Relaxed structures from a DFT study of cyclo[CH(Si)CHCHCHCH] adsorbed on Si-terminated ZrSi2(021) (axes c < a < b)

They can include metastable forms and reference structures, such as a clean host or a free molecule. Learned potentials proposed many of the starting structures, and made any amorphous part.

A slab (C5H5Si37Zr18), relaxed in rev-vdW-DF2 with the first 30 atoms held:
65
Lattice="9.9472 0 0 -3.7619 9.2084 0 0 0 27.5" pbc="T T F"
Si 2.498 0.55 6
Si 4.559 3.619 6
Si 6.621 6.689 6
Si 7.399 1.712 6.352
Si -0.487 4.781 6.352
Si 1.575 7.851 6.352
Zr 9.669 0.187 7.045
Zr 1.783 3.256 7.045
Zr 3.845 6.326 7.045
Zr 4.782 1.242 7.301
Zr 6.844 4.311 7.301
Zr -1.041 7.381 7.301
Si -0.833 2.787 7.993
Si 1.229 5.856 7.993
Si 3.291 8.926 7.993
Si 2.007 0.879 8.345
Si 4.068 3.949 8.345
Si 6.13 7.018 8.345
Si 5.917 2.707 9.291
Si -1.969 5.777 9.291
Si 0.093 8.846 9.291
Si 8.756 0.8 9.642
Si 0.871 3.869 9.642
Si 2.932 6.939 9.642
Zr 3.141 2.345 10.335
Zr 5.202 5.414 10.335
Zr -2.683 8.484 10.335
Zr 6.14 0.33 10.591
Zr 8.202 3.4 10.591
Zr 0.316 6.469 10.591
Si 0.512 1.884 11.272
Si 2.579 4.955 11.27
Si 4.641 8.015 11.295
Si 5.388 3.052 11.655
Si -2.49 6.123 11.667
Si -0.427 9.202 11.656
Si 7.216 1.832 12.586
Si -0.682 4.914 12.638
Si 1.396 7.975 12.581
Si 2.25 2.948 12.978
Si 4.321 5.99 12.991
Si -3.55 9.114 12.965
Zr 4.541 1.403 13.648
Zr 6.593 4.43 13.649
Zr -1.268 7.56 13.65
Zr 1.692 5.574 13.848
Zr 3.702 8.654 13.849
Zr -0.398 2.489 13.856
Si 1.825 1.041 14.512
Si 3.858 4.053 14.516
Si 5.893 7.225 14.477
Si 7.03 1.961 14.93
Si 1.206 8.097 14.924
Si -0.776 5.026 15.016
Si 7.284 6.087 15.834
H -2.517 8.695 17.539
C -2.469 6.424 17.742
C -1.932 7.807 17.773
C -1.319 5.574 18.143
C -0.599 7.751 18.076
H 0.078 8.603 18.125
H 6.499 6.234 18.203
H -1.367 4.492 18.258
C -0.222 6.375 18.304
H 0.785 6.033 18.542

A slab (C5H5Si37Zr18), relaxed in rev-vdW-DF2 with the first 30 atoms held:
65
Lattice="9.9472 0 0 -3.7619 9.2084 0 0 0 27.5" pbc="T T F"
Si 2.498 0.55 6
Si 4.559 3.619 6
Si 6.621 6.689 6
Si 7.399 1.712 6.352
Si -0.487 4.781 6.352
Si 1.575 7.851 6.352
Zr 9.669 0.187 7.045
Zr 1.783 3.256 7.045
Zr 3.845 6.326 7.045
Zr 4.782 1.242 7.301
Zr 6.844 4.311 7.301
Zr -1.041 7.381 7.301
Si -0.833 2.787 7.993
Si 1.229 5.856 7.993
Si 3.291 8.926 7.993
Si 2.007 0.879 8.345
Si 4.068 3.949 8.345
Si 6.13 7.018 8.345
Si 5.917 2.707 9.291
Si -1.969 5.777 9.291
Si 0.093 8.846 9.291
Si 8.756 0.8 9.642
Si 0.871 3.869 9.642
Si 2.932 6.939 9.642
Zr 3.141 2.345 10.335
Zr 5.202 5.414 10.335
Zr -2.683 8.484 10.335
Zr 6.14 0.33 10.591
Zr 8.202 3.4 10.591
Zr 0.316 6.469 10.591
Si 0.507 1.884 11.287
Si 2.561 4.952 11.268
Si 4.633 8.028 11.267
Si 5.422 3.034 11.648
Si -2.458 6.114 11.651
Si -0.417 9.186 11.668
Si 7.23 1.809 12.61
Si -0.641 4.9 12.612
Si 1.422 7.949 12.607
Si 4.33 6.003 12.831
Si 2.228 2.924 13.042
Si -3.563 9.1 13.044
Zr 4.558 1.385 13.649
Zr 6.626 4.455 13.62
Zr -1.249 7.533 13.665
Zr 3.723 8.567 13.848
Zr -0.399 2.489 13.877
Zr 1.727 5.585 13.87
Si 3.99 4.045 14.429
Si 6.014 7.055 14.47
Si 1.823 0.996 14.57
Si -0.85 5.02 14.949
Si 7.034 1.942 14.953
Si 1.15 8.159 14.952
Si 4.029 6.178 15.527
H 1.23 3.711 17.449
C 2.287 5.64 17.445
H 1.483 6.368 17.356
C 2.162 4.27 17.521
C 3.723 5.976 17.488
C 3.467 3.688 17.688
C 4.405 4.695 17.72
H 3.673 2.621 17.752
H 5.484 4.579 17.815
H 4.073 6.899 17.964

A slab (C5H5Si37Zr18), relaxed in rev-vdW-DF2 with the first 30 atoms held:
65
Lattice="9.9472 0 0 -3.7619 9.2084 0 0 0 27.5" pbc="T T F"
Si 2.498 0.55 6
Si 4.559 3.619 6
Si 6.621 6.689 6
Si 7.399 1.712 6.352
Si -0.487 4.781 6.352
Si 1.575 7.851 6.352
Zr 9.669 0.187 7.045
Zr 1.783 3.256 7.045
Zr 3.845 6.326 7.045
Zr 4.782 1.242 7.301
Zr 6.844 4.311 7.301
Zr -1.041 7.381 7.301
Si -0.833 2.787 7.993
Si 1.229 5.856 7.993
Si 3.291 8.926 7.993
Si 2.007 0.879 8.345
Si 4.068 3.949 8.345
Si 6.13 7.018 8.345
Si 5.917 2.707 9.291
Si -1.969 5.777 9.291
Si 0.093 8.846 9.291
Si 8.756 0.8 9.642
Si 0.871 3.869 9.642
Si 2.932 6.939 9.642
Zr 3.141 2.345 10.335
Zr 5.202 5.414 10.335
Zr -2.683 8.484 10.335
Zr 6.14 0.33 10.591
Zr 8.202 3.4 10.591
Zr 0.316 6.469 10.591
Si 0.507 1.89 11.268
Si 2.57 4.956 11.287
Si 4.628 8.025 11.268
Si 5.406 3.051 11.667
Si -2.466 6.106 11.651
Si -0.4 9.182 11.651
Si 7.243 1.817 12.591
Si -0.658 4.884 12.613
Si 1.416 7.971 12.613
Si -3.551 9.067 12.837
Si 2.251 2.968 13.036
Si 4.29 6.003 13.037
Zr -1.26 7.528 13.627
Zr 4.563 1.398 13.659
Zr 6.618 4.456 13.659
Zr -0.411 2.432 13.857
Zr 1.665 5.564 13.88
Zr 3.78 8.67 13.857
Si 1.882 0.923 14.457
Si 6.043 7.119 14.461
Si 3.882 4.074 14.56
Si 6.958 2.008 14.937
Si -0.853 5.017 14.954
Si 1.22 8.102 14.954
Si 9.852 0.067 15.534
C 9.665 0.213 17.488
H 0.512 2.344 17.626
C -0.343 1.674 17.7
H 4.214 7.904 17.671
C 4.525 8.946 17.724
C 8.302 2.021 17.949
H -3.201 8.852 17.904
C 7.489 0.827 17.964
H 6.411 0.805 18.121
H 7.93 3.035 18.092

A slab (C5H5Si37Zr18), relaxed in rev-vdW-DF2 with the first 30 atoms held:
65
Lattice="9.9472 0 0 -3.7619 9.2084 0 0 0 27.5" pbc="T T F"
Si 2.498 0.55 6
Si 4.559 3.619 6
Si 6.621 6.689 6
Si 7.399 1.712 6.352
Si -0.487 4.781 6.352
Si 1.575 7.851 6.352
Zr 9.669 0.187 7.045
Zr 1.783 3.256 7.045
Zr 3.845 6.326 7.045
Zr 4.782 1.242 7.301
Zr 6.844 4.311 7.301
Zr -1.041 7.381 7.301
Si -0.833 2.787 7.993
Si 1.229 5.856 7.993
Si 3.291 8.926 7.993
Si 2.007 0.879 8.345
Si 4.068 3.949 8.345
Si 6.13 7.018 8.345
Si 5.917 2.707 9.291
Si -1.969 5.777 9.291
Si 0.093 8.846 9.291
Si 8.756 0.8 9.642
Si 0.871 3.869 9.642
Si 2.932 6.939 9.642
Zr 3.141 2.345 10.335
Zr 5.202 5.414 10.335
Zr -2.683 8.484 10.335
Zr 6.14 0.33 10.591
Zr 8.202 3.4 10.591
Zr 0.316 6.469 10.591
Si 0.518 1.878 11.294
Si 2.574 4.955 11.271
Si 4.639 8.024 11.272
Si 5.397 3.063 11.655
Si -2.497 6.119 11.651
Si -0.429 9.195 11.667
Si 7.218 1.837 12.586
Si -0.671 4.898 12.586
Si 1.379 7.983 12.648
Si 2.277 2.975 12.97
Si 4.31 6.019 12.979
Si -3.576 9.057 12.983
Zr 4.556 1.427 13.642
Zr 6.601 4.474 13.647
Zr -1.3 7.503 13.635
Zr -0.419 2.511 13.85
Zr 1.661 5.553 13.857
Zr 3.746 8.646 13.858
Si 1.779 1.067 14.441
Si 3.886 4.116 14.515
Si 5.919 7.127 14.514
Si 7.027 1.963 14.927
Si -0.856 5.03 14.929
Si 1.251 8.095 15.027
Si -0.628 9.159 15.848
C 2.981 0.237 17.765
H 4.442 1.991 17.827
C 3.413 1.651 17.928
C 1.518 0.264 18.015
H -2.887 8.595 17.98
C 2.306 2.417 18.148
C 1.137 1.562 18.201
H 2.29 3.502 18.244
H -0.185 8.658 18.248
H 0.116 1.909 18.349

A slab (C5H5Si37Zr18), relaxed in rev-vdW-DF2 with the first 30 atoms held:
65
Lattice="9.9472 0 0 -3.7619 9.2084 0 0 0 27.5" pbc="T T F"
Si 2.498 0.55 6
Si 4.559 3.619 6
Si 6.621 6.689 6
Si 7.399 1.712 6.352
Si -0.487 4.781 6.352
Si 1.575 7.851 6.352
Zr 9.669 0.187 7.045
Zr 1.783 3.256 7.045
Zr 3.845 6.326 7.045
Zr 4.782 1.242 7.301
Zr 6.844 4.311 7.301
Zr -1.041 7.381 7.301
Si -0.833 2.787 7.993
Si 1.229 5.856 7.993
Si 3.291 8.926 7.993
Si 2.007 0.879 8.345
Si 4.068 3.949 8.345
Si 6.13 7.018 8.345
Si 5.917 2.707 9.291
Si -1.969 5.777 9.291
Si 0.093 8.846 9.291
Si 8.756 0.8 9.642
Si 0.871 3.869 9.642
Si 2.932 6.939 9.642
Zr 3.141 2.345 10.335
Zr 5.202 5.414 10.335
Zr -2.683 8.484 10.335
Zr 6.14 0.33 10.591
Zr 8.202 3.4 10.591
Zr 0.316 6.469 10.591
Si 0.509 1.889 11.266
Si 2.569 4.954 11.287
Si 4.623 8.022 11.268
Si -2.463 6.104 11.648
Si 5.406 3.048 11.668
Si -0.397 9.184 11.651
Si 7.244 1.81 12.607
Si -0.655 4.879 12.61
Si 1.421 7.969 12.612
Si -3.555 9.072 12.831
Si 2.261 2.961 13.045
Si 4.29 5.993 13.042
Zr 6.62 4.454 13.65
Zr -1.258 7.524 13.62
Zr 4.574 1.394 13.666
Zr -0.4 2.428 13.846
Zr 1.664 5.559 13.877
Zr 3.788 8.654 13.867
Si 6.053 7.117 14.43
Si 1.889 0.916 14.469
Si 3.885 4.066 14.57
Si 6.974 2.018 14.954
Si -0.851 5.012 14.953
Si 1.214 8.088 14.95
Si 9.848 0.045 15.527
H 7.288 0.162 17.352
H 3.377 6.708 17.481
C 4.286 7.304 17.545
C 4.358 8.676 17.452
C 5.78 9.067 17.486
C 5.613 6.774 17.715
C 6.512 7.816 17.732
H 5.861 5.717 17.792
H -2.353 7.744 17.826
H -0.091 0.801 17.951
